Relaxed structures from a DFT study of S substituting for Ti at the (101) twin boundary in C54 TiSi2

They can include metastable forms and reference structures, such as a clean host or a free molecule. Learned potentials proposed many of the starting structures, and made any amorphous part.

A periodic cell (SSi112Ti55), relaxed in r2SCAN with the first 20 atoms held:
168
Lattice="8.228 4.885 0 -8.228 4.885 0 0 0 28.9399" pbc="T T T"
Si 2.457 2.661 0
Ti -3.067 2.868 0
Si -0.41 2.869 0
Si -6.571 5.103 0
Si 1.657 5.103 0
Si -3.704 5.312 0
Ti -1.047 5.31 0
Si 4.524 5.312 0
Ti 7.181 5.31 0
Si 2.457 7.546 0
Ti -3.067 7.753 0
Si -0.41 7.754 0
Ti 1.037 1.695 1.979
Ti -5.151 4.137 1.979
Ti 3.077 4.137 1.979
Ti 1.037 6.58 1.979
Ti 1.037 1.695 26.961
Ti -5.151 4.137 26.961
Ti 3.077 4.137 26.961
Ti 1.037 6.58 26.961
Si 0.291 4.135 2.035
Si -4.405 6.577 2.034
Si 3.821 6.577 2.034
Si 0.29 9.019 2.033
Si -1.762 1.705 2.062
Si -2.354 4.146 2.064
Si 5.875 4.147 2.064
Si -1.761 6.589 2.064
Si -0.31 0.536 4.118
Si -3.81 2.98 4.117
Ti -1.029 2.975 4.119
Si 1.76 2.956 4.091
Si 4.419 2.981 4.121
Si -5.876 5.396 4.091
Ti -3.09 5.423 4.122
Si -0.31 5.422 4.12
Si 2.35 5.398 4.091
Ti 5.139 5.421 4.124
Si 1.759 7.841 4.09
Ti -1.031 7.864 4.125
Si -2.372 1.817 6.191
Si 0.315 1.796 6.175
Si -4.426 4.245 6.177
Ti 1.018 4.242 6.173
Si -1.768 4.254 6.178
Si 3.796 4.251 6.18
Si 6.47 4.269 6.186
Ti -5.142 6.687 6.172
Si -2.355 6.704 6.194
Si 0.307 6.687 6.181
Ti 3.079 6.69 6.169
Ti 1.027 9.127 6.172
Si -0.325 3.059 8.23
Si 2.351 3.083 8.249
Si -3.826 5.529 8.244
Ti -1.016 5.495 8.241
Ti -1.033 0.635 8.275
Ti -3.096 3.09 8.272
Ti 5.13 3.107 8.288
Si -6.472 5.522 8.256
Si 1.751 5.525 8.251
Si 4.401 5.542 8.254
Si -0.317 7.949 8.265
Si 2.362 7.964 8.258
Si -2 6.722 10.13
Si -1.721 1.933 10.347
Ti 1.017 1.913 10.341
Si 0.299 4.333 10.275
Ti -5.118 4.354 10.335
Ti 3.048 4.363 10.334
Si 5.771 4.486 10.303
Si 3.818 6.791 10.339
Si 0.412 9.277 10.258
Si -2.353 4.32 10.357
Si -4.453 6.812 10.356
Ti 1.037 6.788 10.357
S -0.996 7.236 11.979
Si -3.809 3.218 12.442
Si 1.77 3.166 12.417
Si -5.883 5.631 12.401
Si 2.402 5.646 12.425
Ti -3.038 5.662 12.43
Si 1.887 8.105 12.424
Si -0.355 0.616 12.477
Ti -1.045 3.127 12.473
Si 4.308 3.23 12.486
Si -0.045 5.372 12.452
Ti 5.151 5.654 12.504
Si 0.4 2.025 14.449
Si 6.593 4.503 14.352
Ti 3.053 2.023 14.479
Si -2.419 2.22 14.486
Ti -7.144 4.476 14.501
Si -4.465 4.488 14.492
Ti 1.044 4.488 14.498
Si 3.706 4.472 14.518
Si -1.662 4.717 14.45
Ti 3.102 6.924 14.489
Si -2.519 7.077 14.53
Si 0.472 6.919 14.641
Ti -1.038 3.216 16.448
Ti 5.167 5.634 16.449
Si -0.299 0.76 16.487
Si -3.802 3.195 16.529
Si 4.405 3.189 16.542
Ti -3.082 5.627 16.538
Ti -1.038 8.085 16.458
Si 1.757 3.195 16.552
Si -5.868 5.645 16.566
Si -0.308 5.645 16.588
Si 2.363 5.65 16.564
Si 1.786 8.091 16.579
Si -1.748 1.939 18.57
Ti 1.032 1.917 18.612
Ti -5.129 4.357 18.621
Si -2.348 4.377 18.605
Si 0.328 4.357 18.626
Ti 3.092 4.359 18.617
Si 5.877 4.386 18.578
Si -4.416 6.799 18.628
Si -1.756 6.829 18.594
Ti 1.046 6.799 18.632
Si 3.825 6.795 18.613
Si 0.31 9.242 18.608
Ti -1.022 0.651 20.656
Ti -3.079 3.088 20.665
Si -0.31 3.087 20.686
Si 2.368 3.076 20.691
Ti 5.149 3.095 20.663
Si -6.471 5.519 20.687
Si -3.794 5.532 20.69
Ti -1.016 5.535 20.667
Si 1.764 5.518 20.698
Si 4.433 5.533 20.68
Si -0.301 7.979 20.681
Si 2.369 7.961 20.693
Si -2.356 1.821 22.745
Si -1.748 4.265 22.746
Si 6.481 4.266 22.743
Si -2.356 6.708 22.744
Si 0.318 1.806 22.75
Si -4.421 4.249 22.753
Ti 1.031 4.247 22.774
Si 3.808 4.248 22.752
Ti -5.137 6.69 22.774
Si 0.317 6.692 22.752
Ti 3.094 6.689 22.776
Ti 1.032 9.133 22.773
Si -0.304 0.541 24.816
Si -3.804 2.985 24.818
Ti -1.026 2.981 24.816
Si 4.423 2.985 24.817
Ti -3.082 5.425 24.815
Si -0.303 5.427 24.817
Ti 5.146 5.425 24.815
Ti -1.026 7.867 24.816
Si 1.764 2.956 24.851
Si -5.873 5.399 24.851
Si 2.356 5.399 24.85
Si 1.765 7.841 24.851
Si -1.758 1.706 26.875
Si -2.354 4.148 26.875
Si 0.291 4.136 26.905
Si 5.874 4.148 26.875
Si -4.404 6.578 26.904
Si -1.758 6.591 26.875
Si 3.824 6.578 26.904
Si 0.291 9.021 26.904

A periodic cell (SSi112Ti55), relaxed in r2SCAN with the first 20 atoms held:
168
Lattice="8.228 4.885 0 -8.228 4.885 0 0 0 28.9399" pbc="T T T"
Si 2.457 2.661 0
Ti -3.067 2.868 0
Si -0.41 2.869 0
Si -6.571 5.103 0
Si 1.657 5.103 0
Si -3.704 5.312 0
Ti -1.047 5.31 0
Si 4.524 5.312 0
Ti 7.181 5.31 0
Si 2.457 7.546 0
Ti -3.067 7.753 0
Si -0.41 7.754 0
Ti 1.037 1.695 1.979
Ti -5.151 4.137 1.979
Ti 3.077 4.137 1.979
Ti 1.037 6.58 1.979
Ti 1.037 1.695 26.961
Ti -5.151 4.137 26.961
Ti 3.077 4.137 26.961
Ti 1.037 6.58 26.961
Si 0.29 4.135 2.036
Si -4.404 6.577 2.036
Si 3.824 6.577 2.035
Si 0.29 9.02 2.036
Si -1.76 1.706 2.065
Si -2.353 4.148 2.065
Si 5.874 4.149 2.065
Si -1.761 6.591 2.065
Si -0.306 0.541 4.122
Si -3.806 2.983 4.122
Ti -1.029 2.982 4.126
Si 1.762 2.954 4.09
Si 4.42 2.984 4.123
Si -5.876 5.397 4.09
Ti -3.085 5.424 4.124
Si -0.307 5.427 4.121
Si 2.352 5.397 4.089
Ti 5.143 5.425 4.126
Si 1.761 7.839 4.091
Ti -1.028 7.868 4.125
Si -2.364 1.827 6.198
Si 0.312 1.803 6.186
Si -4.432 4.242 6.181
Ti 1.023 4.244 6.165
Si 3.803 4.246 6.186
Si -1.754 4.266 6.196
Si 6.476 4.266 6.197
Ti -5.142 6.684 6.168
Si -2.359 6.711 6.191
Si 0.309 6.689 6.185
Ti 3.086 6.686 6.166
Ti 1.026 9.13 6.168
Si 2.349 3.073 8.237
Si -3.789 5.525 8.23
Si 1.75 5.514 8.243
Si 4.418 5.537 8.246
Ti -1.015 0.656 8.279
Ti -3.091 3.096 8.287
Si -0.309 3.092 8.259
Ti 5.142 3.091 8.269
Si -6.472 5.51 8.256
Ti -1.029 5.532 8.28
Si -0.297 7.975 8.251
Si 2.358 7.955 8.254
Si -4.485 6.778 10.235
Ti -5.156 4.342 10.34
Si 0.277 4.348 10.323
Ti 3.072 4.357 10.306
Si 5.949 4.461 10.277
Si -1.746 6.837 10.334
Ti 1.018 6.779 10.316
Si 3.807 6.797 10.336
Si 0.325 9.229 10.342
Ti 1.042 1.905 10.362
Si -1.76 1.977 10.355
Si -2.382 4.406 10.371
Si 4.627 3.246 12.002
Si 1.633 3.258 12.36
Si -0.298 5.632 12.43
Si 2.395 5.576 12.426
Si 1.748 7.989 12.397
Ti -1.033 8.089 12.444
Si -0.313 0.78 12.47
Si -3.865 3.202 12.458
Ti -1.089 3.198 12.484
Si -5.976 5.492 12.452
Ti 5.144 5.64 12.464
Ti -3.099 5.657 12.514
S 3.539 2.301 13.674
Si 0.422 2.022 14.517
Si -2.453 2.175 14.483
Ti -7.221 4.432 14.463
Si -4.605 4.489 14.511
Ti 0.977 4.5 14.484
Si -1.711 4.603 14.489
Si 6.54 4.626 14.471
Si 0.392 6.899 14.49
Ti 3.066 6.879 14.481
Si -2.203 7.044 14.514
Si 3.546 4.399 14.695
Si -5.775 5.7 16.411
Si -0.279 0.756 16.517
Si -3.843 3.17 16.508
Ti -1.059 3.185 16.483
Si 1.768 3.225 16.514
Ti -3.055 5.606 16.499
Si -0.306 5.63 16.538
Ti 5.122 5.603 16.471
Ti -1.026 8.093 16.505
Si 4.431 3.151 16.634
Si 2.321 5.679 16.59
Si 1.763 8.115 16.558
Si -1.763 1.926 18.584
Ti 1.053 1.915 18.587
Si 0.319 4.347 18.613
Ti -5.145 4.367 18.592
Si -2.356 4.368 18.592
Ti 3.081 4.352 18.625
Si 5.87 4.37 18.593
Si -4.433 6.786 18.645
Si -1.764 6.816 18.596
Ti 1.016 6.804 18.621
Si 3.81 6.798 18.621
Si 0.315 9.249 18.61
Ti -1.025 0.649 20.664
Ti -3.085 3.083 20.663
Si -0.309 3.087 20.674
Si 2.361 3.077 20.695
Ti 5.145 3.088 20.674
Si -6.475 5.517 20.679
Si -3.795 5.523 20.69
Ti -1.023 5.531 20.667
Si 1.75 5.519 20.689
Si 4.425 5.528 20.686
Si -0.308 7.976 20.68
Si 2.364 7.964 20.679
Si -2.361 1.819 22.746
Si 0.312 1.805 22.749
Si -1.751 4.26 22.744
Si 6.477 4.26 22.745
Si -2.359 6.703 22.748
Si -4.428 4.246 22.751
Ti 1.026 4.246 22.771
Si 3.8 4.247 22.753
Ti -5.141 6.686 22.774
Si 0.312 6.692 22.751
Ti 3.087 6.689 22.772
Ti 1.029 9.132 22.769
Si -0.306 0.541 24.816
Si -3.807 2.983 24.816
Ti -1.028 2.98 24.816
Si 1.762 2.956 24.85
Si 4.421 2.983 24.817
Ti -3.085 5.422 24.815
Si -0.306 5.426 24.816
Si 2.354 5.399 24.85
Ti 5.144 5.423 24.817
Si 1.761 7.841 24.848
Ti -1.028 7.866 24.817
Si -5.875 5.398 24.85
Si -1.759 1.705 26.875
Si -2.355 4.147 26.875
Si 0.291 4.135 26.905
Si 5.873 4.148 26.875
Si -4.405 6.578 26.905
Si -1.759 6.59 26.875
Si 3.825 6.578 26.904
Si 0.291 9.02 26.904

A periodic cell (SSi112Ti55), relaxed in r2SCAN with the first 20 atoms held:
168
Lattice="8.228 4.885 0 -8.228 4.885 0 0 0 28.9399" pbc="T T T"
Si 2.457 2.661 0
Ti -3.067 2.868 0
Si -0.41 2.869 0
Si -6.571 5.103 0
Si 1.657 5.103 0
Si -3.704 5.312 0
Ti -1.047 5.31 0
Si 4.524 5.312 0
Ti 7.181 5.31 0
Si 2.457 7.546 0
Ti -3.067 7.753 0
Si -0.41 7.754 0
Ti 1.037 1.695 1.979
Ti -5.151 4.137 1.979
Ti 3.077 4.137 1.979
Ti 1.037 6.58 1.979
Ti 1.037 1.695 26.961
Ti -5.151 4.137 26.961
Ti 3.077 4.137 26.961
Ti 1.037 6.58 26.961
Si 0.29 4.135 2.039
Si -4.403 6.577 2.038
Si 3.824 6.577 2.039
Si 0.288 9.02 2.039
Si -1.759 1.706 2.067
Si -2.356 4.148 2.068
Si 5.874 4.148 2.068
Si -1.76 6.591 2.068
Si -0.306 0.541 4.13
Si -3.812 2.984 4.129
Ti -1.031 2.981 4.131
Si 1.759 2.959 4.098
Si 4.417 2.984 4.127
Si -5.874 5.398 4.097
Ti -3.084 5.425 4.133
Si -0.307 5.426 4.128
Si 2.355 5.399 4.098
Ti 5.144 5.424 4.133
Si 1.757 7.843 4.096
Ti -1.032 7.866 4.131
Si -2.368 1.825 6.204
Si 0.308 1.808 6.196
Si -4.418 4.25 6.196
Ti 1.026 4.25 6.185
Si -1.754 4.262 6.205
Si 3.803 4.253 6.197
Si 6.465 4.27 6.198
Ti -5.14 6.693 6.177
Si -2.359 6.703 6.206
Si 0.312 6.691 6.194
Ti 3.079 6.693 6.184
Ti 1.03 9.132 6.18
Si -6.439 5.549 8.245
Ti -1.036 0.644 8.287
Ti -3.092 3.089 8.289
Si -0.307 3.092 8.273
Si 2.36 3.09 8.264
Ti 5.145 3.093 8.297
Si -3.794 5.535 8.272
Ti -1.035 5.53 8.297
Si 1.738 5.536 8.282
Si 4.418 5.528 8.275
Si -0.357 7.953 8.257
Si 2.366 7.969 8.267
Si 0.437 9.302 10.138
Ti 1.017 1.924 10.349
Ti -5.104 4.366 10.337
Ti 3.066 4.36 10.338
Si 3.824 6.783 10.341
Si -1.761 1.948 10.366
Si -2.329 4.384 10.353
Si 0.29 4.373 10.355
Si 5.825 4.38 10.379
Si -4.404 6.818 10.351
Si -1.77 6.811 10.415
Ti 1.037 6.845 10.418
Si -0.428 0.73 12.443
Si -3.635 3.202 12.446
Si 1.772 3.187 12.406
Si 4.428 3.2 12.444
Si 2.344 5.592 12.418
Si -5.872 5.661 12.391
Si -0.418 5.672 12.44
Si 2.187 8.071 12.393
Ti -1.001 3.197 12.486
Ti -3.091 5.628 12.483
Ti 5.144 5.646 12.498
S -0.052 8.073 12.469
Si 0.43 1.997 14.44
Ti -7.168 4.415 14.407
Si 6.547 4.582 14.404
Si -2.376 7.094 14.422
Ti 3.083 2.016 14.465
Si -2.424 2.215 14.486
Si -4.494 4.462 14.48
Ti 1.026 4.469 14.461
Si 3.703 4.454 14.469
Si -1.656 4.672 14.46
Ti 3.095 6.899 14.475
Si 0.431 6.858 14.653
Ti -1.024 3.183 16.439
Ti 5.151 5.632 16.443
Ti -1.047 8.07 16.435
Si -0.293 0.736 16.478
Si -3.805 3.193 16.514
Si 1.755 3.18 16.521
Si 4.417 3.185 16.489
Si -5.852 5.635 16.536
Ti -3.073 5.631 16.456
Si 2.352 5.625 16.535
Si -0.321 5.61 16.596
Si 1.796 8.091 16.551
Si -1.751 1.929 18.557
Ti 1.031 1.899 18.586
Ti -5.138 4.349 18.597
Si 0.328 4.338 18.619
Ti 3.091 4.346 18.591
Si -2.351 4.373 18.57
Si 5.873 4.375 18.562
Si -4.413 6.788 18.592
Si -1.763 6.819 18.572
Ti 1.04 6.79 18.605
Si 3.819 6.786 18.597
Si 0.305 9.227 18.591
Ti -1.026 0.64 20.642
Ti -3.082 3.082 20.645
Ti 5.147 3.084 20.644
Ti -1.023 5.524 20.648
Si -0.312 3.076 20.675
Si 2.368 3.066 20.67
Si -6.475 5.511 20.671
Si -3.802 5.524 20.666
Si 1.759 5.51 20.678
Si 4.429 5.524 20.666
Si -0.305 7.967 20.666
Si 2.366 7.953 20.674
Si -2.36 1.815 22.732
Si 0.316 1.799 22.74
Si -4.422 4.243 22.739
Si 3.806 4.242 22.739
Si -1.75 4.259 22.733
Si 6.48 4.26 22.731
Si -2.36 6.701 22.731
Si 0.314 6.685 22.739
Ti 1.032 4.24 22.762
Ti -5.14 6.684 22.76
Ti 3.09 6.684 22.762
Ti 1.031 9.126 22.761
Si -0.304 0.537 24.809
Si -3.807 2.981 24.809
Ti -1.028 2.978 24.808
Si 1.761 2.952 24.844
Si 4.421 2.981 24.809
Si -5.872 5.394 24.843
Ti -3.082 5.42 24.807
Si -0.304 5.423 24.808
Si 2.356 5.394 24.844
Ti 5.146 5.42 24.807
Si 1.761 7.837 24.843
Ti -1.029 7.863 24.807
Si -1.757 1.704 26.871
Si -2.355 4.147 26.871
Si 0.29 4.135 26.901
Si 5.872 4.147 26.871
Si -4.404 6.577 26.901
Si -1.757 6.589 26.871
Si 3.824 6.577 26.901
Si 0.291 9.02 26.901

A periodic cell (SSi112Ti55), relaxed in r2SCAN with the first 20 atoms held:
168
Lattice="8.228 4.885 0 -8.228 4.885 0 0 0 28.9399" pbc="T T T"
Si 2.457 2.661 0
Ti -3.067 2.868 0
Si -0.41 2.869 0
Si -6.571 5.103 0
Si 1.657 5.103 0
Si -3.704 5.312 0
Ti -1.047 5.31 0
Si 4.524 5.312 0
Ti 7.181 5.31 0
Si 2.457 7.546 0
Ti -3.067 7.753 0
Si -0.41 7.754 0
Ti 1.037 1.695 1.979
Ti -5.151 4.137 1.979
Ti 3.077 4.137 1.979
Ti 1.037 6.58 1.979
Ti 1.037 1.695 26.961
Ti -5.151 4.137 26.961
Ti 3.077 4.137 26.961
Ti 1.037 6.58 26.961
Si 0.29 4.133 2.036
Si -4.405 6.576 2.034
Si 3.823 6.576 2.034
Si 0.288 9.019 2.036
Si -1.762 1.704 2.065
Si -2.355 4.146 2.065
Si 5.875 4.146 2.065
Si -1.762 6.589 2.064
Si -0.308 0.538 4.123
Si -3.813 2.98 4.122
Ti -1.034 2.979 4.126
Si 1.756 2.958 4.096
Si 4.419 2.978 4.119
Si -5.877 5.399 4.095
Ti -3.087 5.42 4.127
Si -0.313 5.42 4.12
Si 2.35 5.398 4.093
Ti 5.138 5.42 4.124
Si 1.758 7.843 4.09
Ti -1.032 7.861 4.124
Si -2.368 1.818 6.192
Si 0.299 1.808 6.185
Si -4.42 4.242 6.185
Ti 1.022 4.247 6.183
Si 3.8 4.245 6.182
Si -1.758 4.257 6.204
Si 6.462 4.257 6.183
Ti -5.138 6.69 6.178
Si -2.365 6.698 6.199
Si 0.319 6.682 6.172
Ti 3.079 6.685 6.178
Ti 1.026 9.129 6.168
Si 4.37 5.526 8.241
Si -6.415 5.581 8.204
Si -0.369 7.953 8.186
Ti -1.041 0.651 8.258
Ti -3.101 3.065 8.283
Si -0.309 3.085 8.278
Si 2.354 3.106 8.265
Ti 5.129 3.077 8.294
Si -3.801 5.512 8.275
Ti -1.037 5.513 8.294
Si 1.725 5.536 8.28
Si 2.355 7.97 8.252
Si 0.482 9.295 10.013
Ti 1.017 1.911 10.345
Si 5.755 4.494 10.252
Si -1.718 1.899 10.38
Ti -5.152 4.346 10.353
Si -2.365 4.275 10.386
Si 0.261 4.347 10.385
Ti 3.068 4.343 10.371
Si -1.9 6.665 10.359
Si -4.417 6.797 10.368
Ti 0.975 6.819 10.368
Si 3.788 6.782 10.357
S -0.816 8.287 11.53
Si 1.732 3.178 12.434
Si -5.947 5.608 12.414
Si 2.295 5.608 12.437
Si -3.826 3.184 12.456
Ti -1.048 3.168 12.501
Si 4.328 3.182 12.511
Ti -3.109 5.599 12.486
Si -0.39 5.644 12.494
Ti 5.106 5.654 12.535
Si 1.887 8.035 12.479
Si -0.319 0.742 12.618
Si 6.578 4.562 14.389
Si -2.369 7.102 14.399
Ti 3.054 2.007 14.484
Si 0.413 2.059 14.528
Si -2.424 2.224 14.5
Ti -7.156 4.491 14.519
Si -4.513 4.46 14.487
Ti 1.027 4.489 14.498
Si 3.682 4.455 14.511
Si -1.662 4.651 14.471
Si 0.416 6.935 14.487
Ti 3.094 6.892 14.487
Ti -3.064 5.645 16.449
Ti 5.159 5.635 16.446
Ti -1.038 8.086 16.436
Si -0.304 0.757 16.518
Si -3.804 3.2 16.523
Ti -1.025 3.208 16.481
Si 4.422 3.19 16.506
Si -0.276 5.654 16.529
Si 1.77 3.194 16.558
Si -5.864 5.634 16.563
Si 2.356 5.632 16.561
Si 1.773 8.07 16.558
Si -1.751 1.935 18.576
Ti 1.032 1.914 18.613
Ti -5.132 4.351 18.614
Si -2.347 4.385 18.573
Si 0.314 4.357 18.614
Ti 3.099 4.351 18.611
Si 5.879 4.381 18.569
Si -4.408 6.793 18.605
Si -1.749 6.827 18.569
Ti 1.043 6.797 18.62
Si 3.821 6.791 18.604
Si 0.317 9.238 18.61
Ti -1.022 0.647 20.654
Ti -3.082 3.091 20.654
Si -0.306 3.089 20.678
Si 2.369 3.072 20.685
Ti 5.149 3.091 20.652
Si -6.47 5.514 20.684
Si -3.796 5.532 20.677
Ti -1.021 5.535 20.655
Si 1.759 5.513 20.688
Si 4.433 5.531 20.676
Si -0.305 7.975 20.675
Si 2.369 7.957 20.686
Si -2.357 1.821 22.739
Si 0.316 1.805 22.746
Si -4.42 4.247 22.746
Si 3.807 4.247 22.746
Si -1.748 4.264 22.739
Si 6.481 4.264 22.739
Si -2.357 6.706 22.738
Si 0.317 6.69 22.747
Ti 1.032 4.245 22.77
Ti -5.137 6.688 22.77
Ti 3.092 6.688 22.771
Ti 1.032 9.131 22.769
Si -0.304 0.541 24.814
Si -3.805 2.984 24.814
Ti -1.027 2.981 24.812
Si 1.763 2.955 24.848
Si 4.423 2.984 24.814
Si -5.872 5.397 24.848
Ti -3.081 5.424 24.812
Si -0.303 5.426 24.813
Si 2.356 5.397 24.848
Ti 5.146 5.424 24.812
Si 1.763 7.84 24.848
Ti -1.027 7.866 24.812
Si -1.758 1.705 26.873
Si -2.355 4.148 26.873
Si 0.291 4.136 26.903
Si 5.873 4.148 26.873
Si -4.403 6.578 26.903
Si -1.758 6.591 26.873
Si 3.825 6.578 26.903
Si 0.291 9.02 26.903

A periodic cell (SSi112Ti55), relaxed in r2SCAN with the first 20 atoms held:
168
Lattice="8.228 4.885 0 -8.228 4.885 0 0 0 28.9399" pbc="T T T"
Si 2.457 2.661 0
Ti -3.067 2.868 0
Si -0.41 2.869 0
Si -6.571 5.103 0
Si 1.657 5.103 0
Si -3.704 5.312 0
Ti -1.047 5.31 0
Si 4.524 5.312 0
Ti 7.181 5.31 0
Si 2.457 7.546 0
Ti -3.067 7.753 0
Si -0.41 7.754 0
Ti 1.037 1.695 1.979
Ti -5.151 4.137 1.979
Ti 3.077 4.137 1.979
Ti 1.037 6.58 1.979
Ti 1.037 1.695 26.961
Ti -5.151 4.137 26.961
Ti 3.077 4.137 26.961
Ti 1.037 6.58 26.961
Si 0.292 4.134 2.035
Si -4.405 6.576 2.035
Si 3.823 6.576 2.036
Si 0.291 9.019 2.035
Si -1.759 1.704 2.064
Si -2.353 4.145 2.066
Si 5.875 4.147 2.065
Si -1.76 6.589 2.064
Si -0.305 0.535 4.123
Si -3.807 2.978 4.123
Ti -1.028 2.974 4.126
Si 1.763 2.95 4.092
Si 4.424 2.978 4.121
Si -5.872 5.392 4.091
Ti -3.085 5.419 4.127
Si -0.307 5.42 4.122
Si 2.352 5.393 4.091
Ti 5.145 5.42 4.128
Si 1.762 7.835 4.089
Ti -1.027 7.861 4.124
Si -2.362 1.814 6.201
Si 0.318 1.794 6.186
Si -4.421 4.239 6.189
Ti 1.024 4.236 6.169
Si 3.804 4.235 6.181
Si -1.758 4.253 6.194
Si 6.481 4.262 6.195
Ti -5.137 6.678 6.17
Si -2.352 6.699 6.195
Si 0.317 6.683 6.18
Ti 3.087 6.682 6.165
Ti 1.037 9.125 6.164
Si 2.354 3.062 8.246
Si 1.749 5.505 8.243
Si 4.384 5.532 8.226
Si -0.294 7.959 8.244
Ti -1.025 0.634 8.297
Ti -3.088 3.08 8.291
Si -0.306 3.073 8.253
Ti 5.162 3.081 8.289
Si -6.468 5.502 8.258
Si -3.792 5.525 8.257
Ti -1.024 5.514 8.269
Si 2.36 7.959 8.255
Si 5.713 4.544 10.219
Ti 1.004 1.884 10.333
Si 0.268 4.338 10.331
Ti -5.13 4.357 10.334
Ti 3.036 4.358 10.332
Si -4.406 6.798 10.306
Ti 1.051 6.774 10.31
Si 3.798 6.798 10.334
Si 0.368 9.207 10.31
Si -1.725 1.972 10.38
Si -2.363 4.397 10.37
Si -1.649 6.812 10.374
Si -3.855 3.216 12.429
Si 1.561 3.204 12.401
Si 3.986 3.218 12.423
Si -5.902 5.622 12.395
Si -0.313 5.697 12.387
Si 2.316 5.654 12.418
Si 1.743 8.078 12.404
S -1.987 8.18 12.367
Si -0.29 0.774 12.51
Ti -1.07 3.221 12.505
Ti 5.135 5.588 12.495
Ti -3.084 5.745 12.465
Si 6.674 4.601 14.44
Si -1.682 4.757 14.443
Ti 3.043 2.041 14.481
Si 0.391 2.073 14.493
Si -2.493 2.25 14.456
Ti -7.157 4.511 14.497
Si -4.495 4.489 14.485
Ti 1.023 4.519 14.479
Si 3.693 4.49 14.526
Ti 3.059 6.93 14.476
Si 0.376 6.962 14.478
Si -2.508 7.12 14.6
Ti -1.065 3.229 16.436
Si -0.297 0.777 16.527
Si -3.826 3.196 16.522
Ti -3.095 5.626 16.538
Ti 5.153 5.644 16.454
Si -0.293 5.669 16.535
Ti -1.045 8.101 16.47
Si 1.745 3.218 16.55
Si 4.385 3.201 16.564
Si -5.881 5.654 16.562
Si 2.343 5.659 16.555
Si 1.757 8.092 16.554
Si -1.763 1.946 18.571
Ti 1.019 1.927 18.609
Ti -5.143 4.364 18.615
Si -2.358 4.382 18.602
Si 0.301 4.367 18.613
Ti 3.076 4.367 18.616
Si 5.862 4.392 18.584
Si -4.43 6.807 18.631
Si -1.767 6.833 18.592
Ti 1.03 6.808 18.619
Si 3.808 6.801 18.61
Si 0.302 9.248 18.615
Ti -1.033 0.657 20.658
Ti -3.09 3.092 20.664
Si -0.316 3.095 20.683
Si 2.357 3.084 20.692
Ti 5.139 3.098 20.665
Si -6.481 5.527 20.686
Si -3.805 5.536 20.69
Ti -1.028 5.54 20.665
Si 1.748 5.525 20.692
Si 4.42 5.537 20.679
Si -0.312 7.983 20.683
Si 2.359 7.967 20.688
Si -2.364 1.825 22.745
Si 0.309 1.811 22.749
Si -1.755 4.268 22.745
Si 6.474 4.27 22.744
Si -2.363 6.711 22.745
Si -4.428 4.253 22.753
Ti 1.025 4.251 22.773
Si 3.801 4.253 22.751
Ti -5.144 6.694 22.773
Si 0.309 6.696 22.751
Ti 3.085 6.694 22.772
Ti 1.026 9.137 22.772
Si -0.308 0.544 24.816
Si -3.809 2.986 24.817
Ti -1.031 2.984 24.815
Si 4.418 2.987 24.816
Si -5.877 5.401 24.85
Ti -3.086 5.426 24.816
Si -0.306 5.429 24.817
Si 2.352 5.401 24.85
Ti 5.142 5.426 24.816
Si 1.76 7.844 24.849
Ti -1.031 7.87 24.816
Si 1.76 2.958 24.85
Si -1.759 1.706 26.874
Si -2.355 4.149 26.875
Si 0.29 4.136 26.904
Si 5.873 4.149 26.875
Si -4.404 6.578 26.904
Si -1.759 6.591 26.875
Si 3.823 6.578 26.904
Si 0.29 9.021 26.903
